Relaxed crystal structures

SnO (P213), relaxed in optB86b-vdW:
{"group": "P2_13", "cell": {"a": 5.24}, "sites": [["Sn", "4a", -0.005, -0.005, -0.005], ["O", "4a", 0.3846, 0.3846, 0.3846]]}

SnO (R3c), relaxed in rev-vdW-DF2:
{"group": "R3c", "cell": {"a": 12.881, "c": 5.235}, "sites": [["Sn", "18b", 0.1787, 0.0005, 0.09], ["O", "18b", 0.1364, 0.1368, -0.0136]]}

SnO (R-3), relaxed in optB86b-vdW:
{"group": "R-3", "cell": {"a": 7.076, "c": 18.035}, "sites": [["Sn", "18f", 0.3686, 0.0103, 0.0753], ["O", "18f", 0.4054, 0.3086, 0.0371]]}

SnO (R3c), relaxed in optB86b-vdW:
{"group": "R3c", "cell": {"a": 9.951, "c": 8.443}, "sites": [["Sn", "18b", -0.2211, -0.0338, 0], ["O", "18b", -0.255, 0.0519, -0.22]]}
